Relaxed point defects in CdMgPtO4 (P1)

Each is one defect in a periodic cell, named by the atoms that it adds and removes. Nearby atoms may have rearranged, and its site needn't be the most stable one. Unless it was free, the lattice is the bulk crystal's, which may come from another functional.

Cd in place of one O atom (Cd17Mg16O63Pt16, charge -1, atomic moments summing to 0.9 μB), loosely relaxed in r2SCAN:
112
Lattice="-6.1953 -6.0535 -8.7494 0.0071 -12.395 0.0032 -6.4021 6.0606 8.7605" pbc="T T T"
O -6.468 -16.907 -6.69
O -6.483 -10.721 -6.666
Mg -7.824 -12.303 -6.475
Mg -7.826 -9.153 -6.451
Mg -7.792 -6.08 -6.474
Mg -7.812 -15.327 -6.425
O -6.532 -13.836 -6.353
O -6.538 -7.608 -6.381
Cd -4.706 -10.808 -5.461
Cd -4.638 -4.534 -5.509
O -7.969 -15.158 -4.38
O -7.909 -12.503 -4.389
O -7.907 -8.906 -4.405
Mg -6.309 -7.568 -4.378
Pt -3.119 -7.63 -4.368
O -7.943 -6.259 -4.42
Pt -3.171 -13.857 -4.283
Mg -6.315 -13.844 -4.343
O -4.708 -15.17 -4.239
Pt -9.456 -13.77 -4.246
O -4.709 -12.512 -4.174
O -4.686 -8.966 -4.161
O -4.649 -6.284 -4.222
Cd -7.977 -10.698 -3.275
Cd -7.96 -4.504 -3.151
O -9.721 -7.659 -2.325
O -3.372 -7.678 -2.314
O -6.052 -7.65 -2.294
O -6.113 -13.851 -2.227
O -9.722 -13.846 -2.178
O -3.417 -13.842 -2.232
Mg -4.793 -12.322 -2.193
Pt -4.748 -9.171 -2.163
Mg -4.753 -6.074 -2.185
O -9.724 -10.723 -1.963
O -6.127 -10.67 -2.009
O -3.419 -10.717 -1.989
O -9.804 -4.562 -1.953
O -6.121 -4.524 -1.963
Pt -4.771 -2.979 -2.024
O -3.429 -4.506 -1.926
Cd -7.836 -7.705 -1.157
Cd -1.514 -7.733 -1.137
Cd -7.866 -1.675 -1.069
Cd -1.609 -1.588 -1.093
O -4.767 -12.066 -0.105
O -11.067 -9.464 -0.082
O -4.776 -9.444 -0.093
O -11.203 -5.964 -0.096
O -4.759 -5.883 -0.087
O -11.075 -12.07 -0.044
Pt -6.35 -10.782 0.023
Pt -3.194 -10.775 0.027
O -11.117 -3.246 -0.041
O -7.913 -12.092 0.1
O -1.639 -12.069 0.124
Pt -9.483 -10.796 0.061
Pt -0.058 -10.787 0.062
Pt -9.621 -4.728 0.097
Pt -6.419 -4.709 0.051
Pt -0.096 -4.634 0.083
Pt -3.233 -4.537 0.095
O -7.917 -9.515 0.174
O -1.634 -9.499 0.181
O -1.497 -6.046 0.184
O -8.047 -3.473 0.173
O -1.617 -3.307 0.224
O -8.523 -6.346 0.297
Cd -4.989 -2.669 0.759
Cd -11.132 -7.61 1.383
Cd -4.875 -7.505 1.353
Cd -11.148 -1.439 1.359
O -9.238 -10.889 2.047
O -6.468 -10.944 2.046
O -3.033 -10.888 2.038
Cd -4.813 -0.308 2.049
O -6.641 -4.782 2.084
O -9.368 -4.713 2.084
O -2.989 -4.661 2.109
Mg -7.971 -3.205 2.247
O -6.504 -1.69 2.167
Mg -7.943 -0.068 2.221
Mg -7.935 -9.309 2.333
Mg -8.003 -6.317 2.27
O -6.61 -7.841 2.431
O -9.277 -1.587 2.38
O -3.068 -1.567 2.373
O -9.351 -7.847 2.502
O -3.072 -7.778 2.494
Cd -4.807 -4.767 3.237
Cd -4.711 1.941 3.348
O -7.986 -2.905 4.26
Mg -6.425 -1.609 4.345
O -7.974 -0.265 4.267
O -8.008 -9.11 4.382
O -8.055 -6.446 4.372
Pt -3.251 -1.548 4.404
O -4.816 -0.169 4.411
Mg -6.478 -7.691 4.45
O -4.807 -6.389 4.624
O -4.791 -2.928 4.58
O -4.869 -8.968 4.741
Cd -8.052 -4.644 5.477
Cd -8.112 1.501 5.515
O -6.178 -1.624 6.393
Mg -4.925 -0.047 6.517
O -6.194 -7.766 6.582
Mg -4.889 -6.23 6.613
Pt -4.86 -3.132 6.59
Pt -4.909 3.088 6.701
O -6.23 -4.637 6.771
O -6.266 1.557 6.785

Cd in place of one O atom (Cd17Mg16O63Pt16, charge -3, atomic moments summing to 0.9 μB), loosely relaxed in r2SCAN:
112
Lattice="-6.1953 -6.0535 -8.7494 0.0071 -12.395 0.0032 -6.4021 6.0606 8.7605" pbc="T T T"
O -6.472 -16.865 -6.672
O -6.463 -10.689 -6.67
Mg -7.795 -6.043 -6.465
Mg -7.798 -15.26 -6.403
Mg -7.82 -12.256 -6.442
Mg -7.806 -9.117 -6.444
O -6.522 -7.576 -6.376
O -6.507 -13.766 -6.296
Cd -4.687 -10.782 -5.455
Cd -4.679 -4.519 -5.46
O -7.905 -8.91 -4.39
Mg -6.302 -7.566 -4.365
Pt -3.127 -7.649 -4.368
O -7.944 -6.253 -4.411
O -7.935 -15.109 -4.35
Pt -3.167 -13.852 -4.283
Mg -6.302 -13.78 -4.299
O -7.925 -12.448 -4.339
O -4.724 -15.138 -4.219
Pt -9.456 -13.755 -4.244
O -4.725 -8.962 -4.177
O -4.649 -6.282 -4.208
O -4.67 -12.468 -4.134
Cd -7.947 -4.485 -3.158
Cd -7.917 -10.659 -3.148
O -9.718 -7.691 -2.329
O -6.038 -7.609 -2.259
O -3.323 -7.566 -2.341
O -9.747 -13.889 -2.207
O -6.072 -13.8 -2.198
O -3.387 -13.804 -2.225
Mg -4.742 -6.045 -2.167
Mg -4.749 -12.239 -2.135
Pt -4.662 -9.082 -2.14
O -9.764 -10.782 -1.961
O -6.035 -10.575 -1.97
O -3.325 -10.628 -1.979
O -9.802 -4.593 -1.983
O -6.1 -4.486 -1.964
Pt -4.743 -2.936 -2.006
O -3.412 -4.476 -1.923
Cd -7.831 -7.866 -1.128
Cd -1.535 -7.714 -1.128
Cd -7.855 -1.641 -1.088
Cd -1.588 -1.538 -1.052
O -4.208 -9.003 -0.188
O -11.212 -12.137 -0.073
O -4.665 -11.917 -0.084
O -11.093 -9.426 -0.114
O -11.213 -5.989 -0.119
O -4.736 -5.855 -0.066
O -11.105 -3.273 -0.076
Pt -6.357 -10.793 0.031
Pt -3.107 -10.646 0.045
Pt -6.418 -4.726 0.044
Pt -9.59 -10.918 0.083
Pt -0.069 -10.775 0.074
Pt -9.613 -4.767 0.066
Pt -0.088 -4.638 0.076
Pt -3.211 -4.519 0.097
O -8.047 -3.51 0.141
O -1.634 -12.079 0.182
O -8.023 -9.663 0.167
O -1.524 -9.407 0.234
O -1.497 -6.029 0.211
O -1.59 -3.289 0.227
O -8.509 -6.392 0.252
O -8.571 -0.183 0.268
Cd -4.999 -2.678 0.767
Cd -4.881 -7.561 1.328
Cd -11.115 -1.445 1.331
Cd -11.142 -7.634 1.363
Cd -4.848 -0.296 1.976
O -9.331 -10.931 2.073
O -3.01 -10.785 2.065
O -9.366 -4.774 2.054
O -6.645 -4.828 2.076
O -2.976 -4.612 2.114
O -6.579 1.359 2.059
Mg -8.003 -6.368 2.232
Mg -7.979 -3.247 2.229
O -6.492 -1.749 2.173
Mg -8.026 -0.137 2.176
Mg -7.971 -9.386 2.289
O -6.628 -7.901 2.403
O -9.314 -1.703 2.419
O -3.072 -1.529 2.373
O -9.365 -7.875 2.498
O -3.054 -7.703 2.505
Cd -4.8 -4.789 3.223
Cd -4.82 1.955 3.24
O -7.987 -2.926 4.249
O -7.978 -0.294 4.243
O -8.036 -6.468 4.34
Mg -6.422 -1.624 4.318
O -8.033 -9.14 4.356
Mg -6.484 -7.737 4.417
Pt -3.256 -1.55 4.398
O -4.823 -0.183 4.383
O -4.842 -6.411 4.608
O -4.787 -2.946 4.558
O -4.85 -8.995 4.699
Cd -8.024 -4.668 5.448
Cd -8.116 1.465 5.483
O -6.186 -1.641 6.377
O -6.218 -7.82 6.531
Mg -4.926 -0.076 6.492
Mg -4.917 -6.274 6.606
Pt -4.871 -3.157 6.578
Pt -4.913 3.051 6.662
O -6.246 -4.655 6.777
O -6.278 1.515 6.771

Cd in place of one Pt atom (Cd17Mg16O64Pt15, charge -2), loosely relaxed in r2SCAN:
112
Lattice="-6.1953 -6.0535 -8.7494 0.0071 -12.395 0.0032 -6.4021 6.0606 8.7605" pbc="T T T"
O -6.471 -16.886 -6.672
O -6.457 -10.696 -6.682
Mg -7.824 -15.303 -6.441
O -6.532 -13.777 -6.358
Mg -7.826 -12.252 -6.428
Mg -7.82 -9.124 -6.435
O -6.534 -7.601 -6.373
Mg -7.829 -6.071 -6.446
Cd -4.651 -10.772 -5.473
Cd -4.704 -4.578 -5.449
O -7.905 -15.117 -4.399
O -7.946 -12.46 -4.369
O -7.906 -8.951 -4.404
Mg -6.321 -7.621 -4.351
O -7.92 -6.295 -4.378
Mg -6.33 -13.765 -4.339
Pt -3.157 -13.802 -4.303
Pt -9.441 -7.622 -4.298
Pt -3.153 -7.635 -4.301
O -4.702 -12.481 -4.176
O -4.71 -8.986 -4.151
O -4.705 -6.304 -4.173
O -4.712 -15.166 -4.116
Cd -7.913 -10.676 -3.153
Cd -7.969 -4.489 -3.241
O -9.72 -13.889 -2.251
O -3.405 -13.896 -2.263
O -3.384 -7.652 -2.253
O -6.076 -13.873 -2.236
Mg -4.759 -12.291 -2.155
O -9.709 -7.683 -2.248
O -6.061 -7.685 -2.24
Mg -4.774 -6.124 -2.17
O -6.043 -10.71 -2.069
Pt -4.722 -9.202 -2.132
Pt -4.771 -3.003 -2.122
O -3.369 -10.73 -1.977
O -9.739 -4.55 -1.959
O -6.128 -4.526 -1.979
O -3.428 -4.546 -1.965
O -9.749 -10.749 -1.937
Cd -7.841 -7.829 -1.092
Cd -1.55 -7.745 -1.121
Cd -7.872 -1.505 -1.085
Cd -1.575 -1.536 -1.113
O -4.536 -12.22 -0.122
O -11.14 -12.127 -0.067
O -11.126 -9.435 -0.069
O -4.578 -9.376 -0.115
O -11.088 -5.899 -0.058
O -4.777 -5.895 -0.054
O -11.085 -3.285 -0.057
O -4.784 -3.29 -0.059
Pt -9.57 -10.814 0.11
Pt -3.144 -10.796 0.056
Pt -0.071 -10.8 0.076
O -7.937 -5.902 0.13
Pt -9.503 -4.616 0.072
Pt -6.365 -4.613 0.072
Pt -3.203 -4.609 0.071
Pt -0.068 -4.61 0.068
O -1.6 -12.12 0.165
Cd -6.355 -10.866 0.203
O -1.597 -9.464 0.206
O -1.638 -5.896 0.151
O -7.94 -3.33 0.172
O -1.637 -3.316 0.182
O -8.198 0.157 0.232
O -8.148 -9.429 0.264
Cd -4.845 -7.696 1.334
Cd -11.143 -7.644 1.377
Cd -11.138 -1.412 1.378
Cd -4.841 -1.374 1.356
O -9.363 -10.842 2.099
O -2.965 -10.832 2.062
O -9.281 -4.648 2.062
O -6.567 -4.65 2.072
O -2.981 -4.634 2.061
Mg -7.953 -9.286 2.319
Mg -7.927 -6.22 2.294
Mg -7.926 -3.07 2.296
Mg -7.967 -0.005 2.32
O -6.638 -7.737 2.361
O -6.639 -1.557 2.356
O -6.682 1.549 2.369
O -9.333 -7.714 2.464
O -3.026 -7.714 2.452
O -9.334 -1.57 2.464
O -3.018 -1.549 2.452
Cd -4.774 1.48 3.241
Cd -4.754 -4.725 3.262
O -7.998 -2.879 4.332
O -8.027 -9.047 4.364
Mg -6.427 -7.752 4.376
O -8.029 -6.43 4.359
Mg -6.416 -1.531 4.37
O -8.043 -0.264 4.387
Pt -3.259 -7.746 4.453
O -4.795 -9.121 4.631
O -4.818 -6.429 4.574
O -4.796 -2.932 4.62
O -4.783 -0.239 4.566
Cd -8.037 -4.633 5.495
Cd -8.062 1.56 5.464
O -6.187 -7.826 6.493
O -6.177 -1.611 6.484
Mg -4.89 -6.262 6.584
Pt -4.872 -3.142 6.628
Mg -4.883 -0.062 6.564
Pt -4.88 3.048 6.623
O -6.232 -4.659 6.783
O -6.241 1.528 6.775

Cd in place of one Pt atom (Cd17Mg16O64Pt15, charge -1, atomic moments summing to 0.9 μB), loosely relaxed in r2SCAN:
112
Lattice="-6.1953 -6.0535 -8.7494 0.0071 -12.395 0.0032 -6.4021 6.0606 8.7605" pbc="T T T"
O -6.473 -16.884 -6.673
O -6.456 -10.695 -6.68
Mg -7.819 -15.3 -6.44
O -6.53 -13.774 -6.351
Mg -7.826 -12.251 -6.427
Mg -7.819 -9.126 -6.434
O -6.536 -7.602 -6.366
Mg -7.823 -6.068 -6.443
Cd -4.651 -10.769 -5.477
Cd -4.71 -4.579 -5.448
O -7.908 -15.119 -4.396
O -7.945 -12.465 -4.366
O -7.915 -8.943 -4.392
O -7.923 -6.293 -4.377
Mg -6.331 -13.771 -4.335
Pt -3.158 -13.808 -4.309
Mg -6.321 -7.618 -4.347
Pt -3.155 -7.632 -4.306
O -4.684 -12.486 -4.177
O -4.7 -6.306 -4.173
O -4.711 -15.169 -4.116
O -4.707 -8.986 -4.147
Cd -7.918 -10.682 -3.16
Cd -7.967 -4.488 -3.235
O -9.719 -13.89 -2.253
O -3.396 -13.9 -2.268
O -9.705 -7.683 -2.255
O -3.382 -7.657 -2.259
O -6.07 -13.87 -2.233
O -6.056 -7.689 -2.237
Mg -4.774 -6.123 -2.166
Mg -4.753 -12.295 -2.15
O -6.042 -10.711 -2.059
Pt -4.718 -9.202 -2.129
Pt -4.769 -3.004 -2.121
O -3.366 -10.73 -1.97
O -9.738 -4.551 -1.96
O -6.126 -4.524 -1.978
O -3.431 -4.547 -1.96
O -9.743 -10.749 -1.934
Cd -7.841 -7.813 -1.099
Cd -1.546 -7.741 -1.121
Cd -7.873 -1.514 -1.092
Cd -1.566 -1.539 -1.11
O -4.543 -12.21 -0.106
O -11.129 -12.119 -0.064
O -11.117 -9.439 -0.069
O -4.579 -9.379 -0.107
O -11.088 -5.898 -0.058
O -4.777 -5.894 -0.051
O -11.085 -3.284 -0.062
O -4.785 -3.289 -0.06
Pt -9.563 -10.815 0.11
Pt -3.145 -10.8 0.06
Pt -0.067 -10.798 0.077
O -7.938 -5.901 0.132
Pt -9.504 -4.615 0.071
Pt -6.365 -4.612 0.073
Pt -3.203 -4.607 0.074
Pt -0.067 -4.61 0.071
O -8.191 -12.231 0.233
O -1.597 -12.118 0.166
Cd -6.358 -10.859 0.179
O -1.601 -9.471 0.2
O -1.638 -5.895 0.152
O -7.941 -3.329 0.171
O -1.637 -3.317 0.182
O -8.148 -9.436 0.256
Cd -4.846 -7.683 1.337
Cd -11.153 -7.638 1.369
Cd -11.149 -1.423 1.371
Cd -4.845 -1.399 1.353
O -9.364 -10.841 2.098
O -2.969 -10.831 2.06
O -9.284 -4.649 2.059
O -6.568 -4.648 2.072
O -2.981 -4.63 2.063
Mg -7.962 -9.278 2.318
Mg -7.925 -6.216 2.294
Mg -7.928 -3.073 2.295
Mg -7.978 -0.012 2.318
O -6.68 1.551 2.334
O -6.645 -7.745 2.362
O -6.646 -1.55 2.356
O -9.342 -7.713 2.469
O -3.028 -7.714 2.454
O -9.344 -1.567 2.465
O -3.023 -1.539 2.456
Cd -4.767 1.482 3.241
Cd -4.755 -4.726 3.26
O -8.007 -2.877 4.334
O -8.033 -9.051 4.375
Mg -6.424 -7.748 4.376
O -8.034 -6.434 4.358
Pt -3.247 -1.565 4.447
Mg -6.421 -1.536 4.372
O -8.043 -0.257 4.385
Pt -3.257 -7.749 4.452
O -4.797 -9.124 4.626
O -4.811 -6.43 4.57
O -4.796 -2.931 4.618
O -4.783 -0.239 4.559
Cd -8.033 -4.634 5.496
Cd -8.066 1.554 5.489
O -6.185 -7.828 6.489
O -6.173 -1.613 6.481
Mg -4.889 -6.263 6.581
Pt -4.869 -3.143 6.624
Mg -4.883 -0.06 6.566
Pt -4.879 3.046 6.62
O -6.228 -4.659 6.784
O -6.24 1.528 6.775

Pt in place of one O atom (Cd16Mg16O63Pt17, charge +2), loosely relaxed in r2SCAN:
112
Lattice="-6.1953 -6.0535 -8.7494 0.0071 -12.395 0.0032 -6.4021 6.0606 8.7605" pbc="T T T"
Pt -6.247 -16.866 -8.648
Pt -6.26 -10.669 -8.624
O -6.473 -16.903 -6.656
O -6.491 -10.737 -6.63
O -6.574 -13.836 -6.41
Mg -7.815 -9.149 -6.393
O -6.527 -7.62 -6.368
Mg -7.824 -6.081 -6.42
Cd -4.703 -10.759 -5.452
Cd -4.709 -4.556 -5.462
O -7.968 -12.599 -4.468
O -7.959 -15.17 -4.419
Mg -6.326 -13.849 -4.381
Mg -6.215 -7.547 -4.408
O -7.923 -6.319 -4.353
O -7.897 -8.952 -4.301
Pt -3.097 -7.596 -4.31
Pt -3.111 -13.804 -4.243
O -4.676 -12.511 -4.188
O -4.626 -6.251 -4.178
O -4.649 -15.159 -4.102
O -4.621 -8.976 -4.134
Cd -7.961 -10.895 -3.325
Cd -7.954 -4.515 -3.197
O -9.698 -13.884 -2.253
O -6.058 -13.861 -2.271
O -3.341 -7.691 -2.254
O -5.917 -7.648 -2.326
O -3.375 -13.855 -2.199
Mg -4.762 -12.312 -2.177
O -9.785 -7.663 -2.242
Mg -4.723 -6.072 -2.167
Pt -4.685 -9.203 -2.141
Pt -11.069 -3.001 -2.06
Pt -4.729 -2.97 -2.102
O -6.118 -10.697 -1.987
Cd -7.811 -8.4 -2.011
O -6.092 -4.458 -1.963
O -3.398 -10.781 -1.944
O -9.687 -10.708 -1.946
O -9.743 -4.537 -1.936
O -3.393 -4.507 -1.923
Cd -7.84 -1.534 -1.132
Cd -1.533 -7.751 -1.049
Cd -1.582 -1.558 -0.992
O -4.751 -12.114 -0.063
O -4.746 -9.504 -0.066
O -7.873 -5.739 -0.064
O -11.048 -12.079 -0.031
O -11.075 -9.475 -0.036
O -11.067 -5.88 -0.009
O -4.779 -5.837 -0.044
O -11.092 -3.272 -0.009
O -4.725 -3.229 -0.039
Pt -9.502 -10.814 0.095
Pt -6.316 -10.833 0.081
Pt -3.182 -10.831 0.087
Pt -9.507 -4.557 0.088
Pt -3.188 -4.586 0.111
Pt -6.335 -4.517 0.072
O -7.921 -12.095 0.165
O -1.615 -12.1 0.191
O -7.87 -9.575 0.162
O -1.628 -9.54 0.203
O -1.642 -5.897 0.177
O -7.941 -3.255 0.201
O -1.622 -3.327 0.252
Pt -7.697 -7.609 0.458
Cd -5.048 -7.621 1.286
Cd -11.136 -7.62 1.412
Cd -11.128 -1.415 1.404
Cd -4.811 -1.416 1.388
O -9.327 -10.899 2.083
O -2.99 -10.877 2.076
O -6.555 -10.758 2.086
O -6.594 -4.695 2.077
O -2.995 -4.65 2.107
O -9.335 -4.536 2.086
Mg -1.677 -9.303 2.306
Mg -1.684 -6.258 2.269
Mg -7.917 -3.015 2.3
Mg -7.907 -0.024 2.303
O -3.223 -7.789 2.414
O -9.298 -1.509 2.45
O -6.61 -1.526 2.375
Mg -8.084 -9.439 2.452
O -9.265 -7.722 2.53
Mg -8.105 -5.981 2.516
O -2.996 -1.567 2.465
Cd -4.779 -4.711 3.286
Cd -4.747 1.484 3.291
O -7.983 -2.878 4.329
O -7.911 -9.039 4.368
Pt -3.319 -7.813 4.432
O -7.951 -6.434 4.418
Pt -3.286 -1.558 4.449
Mg -6.423 -1.533 4.398
O -7.996 -0.198 4.36
O -4.874 -6.477 4.56
O -4.832 -2.926 4.639
O -4.806 -0.23 4.577
O -4.88 -9.129 4.677
Mg -6.45 -7.734 4.744
Cd -8.03 -4.575 5.575
Cd -8.043 1.556 5.558
O -6.194 -1.623 6.512
Mg -4.843 -6.243 6.615
Pt -4.89 -3.142 6.641
Mg -4.903 -0.044 6.606
O -6.158 4.604 6.688
O -6.207 -4.686 6.811
O -6.233 1.549 6.838

Pt in place of one O atom (Cd16Mg16O63Pt17, charge -2), loosely relaxed in r2SCAN:
112
Lattice="-6.1953 -6.0535 -8.7494 0.0071 -12.395 0.0032 -6.4021 6.0606 8.7605" pbc="T T T"
Pt -6.241 -10.626 -8.67
O -6.519 -16.82 -6.659
O -6.412 -10.618 -6.665
Mg -7.78 -15.215 -6.401
Mg -7.734 -12.161 -6.371
Mg -7.798 -9.055 -6.411
Mg -7.853 -6.009 -6.411
O -6.433 -13.697 -6.308
O -6.522 -7.525 -6.337
Cd -4.604 -10.727 -5.477
Cd -4.836 -4.587 -5.383
O -7.816 -15.045 -4.35
O -7.935 -8.916 -4.361
Pt -9.39 -13.761 -4.263
Pt -3.074 -13.828 -4.298
Mg -6.245 -13.706 -4.308
O -7.884 -12.4 -4.276
Pt -3.168 -7.667 -4.288
Mg -6.308 -7.596 -4.336
O -7.946 -6.268 -4.341
O -4.559 -12.452 -4.153
O -4.644 -15.141 -4.093
O -4.729 -9.002 -4.12
O -4.687 -6.297 -4.142
Cd -7.947 -4.437 -3.232
Cd -7.916 -10.609 -3.038
O -9.712 -13.899 -2.254
O -9.777 -7.677 -2.274
O -6.028 -7.645 -2.266
O -3.363 -7.583 -2.256
O -5.977 -13.807 -2.232
O -3.318 -13.848 -2.221
Mg -4.66 -12.248 -2.119
Pt -4.673 -9.13 -2.065
Mg -4.758 -6.088 -2.134
Pt -4.706 -2.952 -2.099
O -9.839 -10.805 -1.974
O -5.988 -10.69 -1.96
O -9.74 -4.53 -1.996
O -6.082 -4.45 -1.986
O -3.318 -10.668 -1.918
O -3.394 -4.507 -1.932
Cd -7.896 -7.705 -1.265
Cd -1.576 -7.696 -1.077
Cd -7.753 -1.402 -1.105
Cd -1.51 -1.476 -1.006
O -11.359 -12.164 -0.094
O -8.066 -9.888 -0.098
O -11.137 -9.42 -0.103
O -4.302 -9.07 -0.101
O -11.083 -5.875 -0.089
O -11.111 -3.236 -0.099
O -4.629 -12.027 -0.022
Pt -6.395 -11.015 0.015
O -4.715 -5.801 -0.046
Pt -9.494 -4.579 0.029
O -4.732 -3.206 -0.045
Pt -9.714 -11.001 0.061
Pt -0.135 -10.755 0.087
Pt -3.147 -10.659 0.123
O -7.923 -5.834 0.054
Pt -6.335 -4.562 0.061
Pt -3.163 -4.536 0.1
O -7.926 -3.302 0.145
O -1.653 -12.082 0.239
O -1.619 -5.85 0.197
O -1.582 -3.26 0.231
O -1.583 -9.372 0.269
O -8.842 -0.331 0.315
Pt -6.876 -8.43 1.016
Cd -11.096 -7.613 1.327
Cd -11.12 -1.413 1.349
Cd -4.881 -1.326 1.37
Cd -4.698 -7.393 1.583
O -9.276 -4.738 2.018
O -6.78 1.287 2.04
O -2.996 -10.711 2.133
O -6.563 -4.71 2.061
O -2.951 -4.57 2.096
O -9.555 1.321 2.066
Mg -7.948 -6.276 2.16
Mg -8.091 -0.245 2.199
Mg -7.94 -3.175 2.304
O -6.665 -1.666 2.352
O -3.033 -1.489 2.443
Mg -8.265 -9.702 2.51
O -9.289 -7.875 2.47
O -2.876 -7.6 2.514
O -9.401 -1.775 2.513
Cd -4.908 1.504 3.119
Cd -4.752 -4.684 3.265
O -7.905 -6.502 4.222
O -8.068 -0.268 4.306
O -7.937 -9.14 4.354
O -8.023 -2.926 4.356
Mg -6.457 -1.551 4.356
Pt -3.287 -1.534 4.438
Mg -6.382 -7.813 4.456
O -4.822 -6.45 4.536
O -4.845 -0.201 4.514
O -4.751 -9.121 4.584
O -4.836 -2.91 4.597
Cd -8.065 -4.728 5.444
Cd -8.057 1.46 5.538
O -6.209 -7.842 6.474
O -6.212 -1.596 6.474
Mg -4.914 -0.04 6.535
Mg -4.938 -6.29 6.567
Pt -4.927 -3.148 6.608
Pt -4.874 3.052 6.599
O -6.295 -4.654 6.785
O -6.245 1.532 6.782

Pt in place of one O atom (Cd16Mg16O63Pt17, charge -4), loosely relaxed in r2SCAN:
112
Lattice="-6.1953 -6.0535 -8.7494 0.0071 -12.395 0.0032 -6.4021 6.0606 8.7605" pbc="T T T"
O -6.514 -16.827 -6.689
O -6.434 -10.582 -6.667
Mg -7.775 -15.208 -6.42
Mg -7.717 -12.149 -6.402
Mg -7.797 -8.995 -6.401
Mg -7.864 -5.985 -6.408
O -6.416 -13.694 -6.338
O -6.512 -7.476 -6.287
Cd -4.658 -10.684 -5.441
Cd -4.835 -4.557 -5.386
O -7.815 -15.058 -4.352
O -7.912 -8.885 -4.351
Pt -9.381 -13.761 -4.294
Pt -3.105 -13.846 -4.345
Mg -6.252 -13.698 -4.329
O -7.878 -12.385 -4.316
Pt -3.177 -7.669 -4.275
Pt -9.457 -7.559 -4.269
Mg -6.329 -7.537 -4.282
O -7.945 -6.212 -4.325
O -4.586 -12.43 -4.167
O -4.718 -15.12 -4.143
O -4.773 -8.951 -4.095
O -4.677 -6.267 -4.12
Cd -7.933 -10.606 -3.076
Cd -7.922 -4.419 -3.133
O -9.705 -13.909 -2.278
O -3.284 -13.709 -2.316
O -5.996 -13.742 -2.218
O -9.694 -7.754 -2.228
O -6.043 -7.568 -2.184
O -3.357 -7.527 -2.24
Mg -4.696 -12.182 -2.135
Mg -4.738 -5.979 -2.131
Pt -4.64 -2.828 -2.115
O -9.83 -10.849 -1.989
Pt -4.687 -9.064 -2.042
O -9.758 -4.599 -1.961
O -3.302 -4.365 -1.978
O -6.023 -4.315 -1.975
O -6.031 -10.599 -1.944
O -3.344 -10.612 -1.931
Cd -1.555 -7.66 -1.059
Cd -7.78 -1.62 -1.089
Cd -1.51 -1.451 -1.094
Cd -7.689 -7.917 -0.876
O -11.398 -12.244 -0.161
O -4.197 -2.733 -0.167
O -11.129 -9.496 -0.113
O -4.311 -9.013 -0.078
O -11.245 -5.946 -0.114
O -4.631 -5.579 -0.134
O -11.083 -3.226 -0.108
O -4.679 -11.962 -0.039
Pt -9.736 -11.088 0.048
Pt -6.455 -10.986 0.028
Pt -6.365 -4.56 0.033
Pt -0.144 -10.792 0.054
Pt -3.164 -10.629 0.111
O -8.168 -9.894 0.126
Pt -9.61 -4.745 0.081
Pt -0.053 -4.55 0.074
Pt -3.078 -4.359 0.055
O -1.685 -12.084 0.213
O -1.565 -9.379 0.245
O -1.631 -5.824 0.197
O -8.055 -3.481 0.161
O -8.675 -6.457 0.277
O -1.471 -3.138 0.257
O -8.811 -0.402 0.294
Cd -11.064 -7.631 1.27
Cd -11.142 -1.439 1.344
Cd -4.91 -1.307 1.363
Pt -6.153 -8.737 1.594
Cd -4.608 -6.829 1.585
O -6.618 -4.841 2.042
O -6.805 1.179 2.02
O -2.988 -10.707 2.116
Mg -7.99 -6.389 2.139
O -9.351 -4.803 2.073
O -2.968 -4.504 2.073
O -9.579 1.239 2.052
Mg -8.119 -0.314 2.197
Mg -8.29 -9.673 2.324
Mg -7.975 -3.269 2.288
O -9.332 -7.964 2.448
O -6.681 -1.754 2.356
O -2.857 -7.593 2.491
O -9.43 -1.831 2.526
O -3.051 -1.437 2.479
Cd -4.907 1.526 3.116
Cd -4.82 -4.566 3.245
O -7.92 -6.549 4.205
O -8.028 -9.185 4.278
Mg -6.367 -7.895 4.271
O -8.05 -0.311 4.3
O -8.05 -2.957 4.364
Mg -6.458 -1.581 4.355
O -4.798 -6.426 4.467
O -4.85 -0.199 4.525
O -4.705 -9.144 4.585
O -4.807 -2.885 4.613
Cd -8.096 -4.788 5.423
Cd -8.006 1.457 5.471
O -6.206 -7.886 6.362
Mg -4.96 -6.319 6.493
O -6.199 -1.637 6.465
Pt -4.9 -3.177 6.612
Mg -4.884 -0.102 6.551
Pt -4.854 3.028 6.584
O -6.307 -4.687 6.75
O -6.236 1.519 6.776
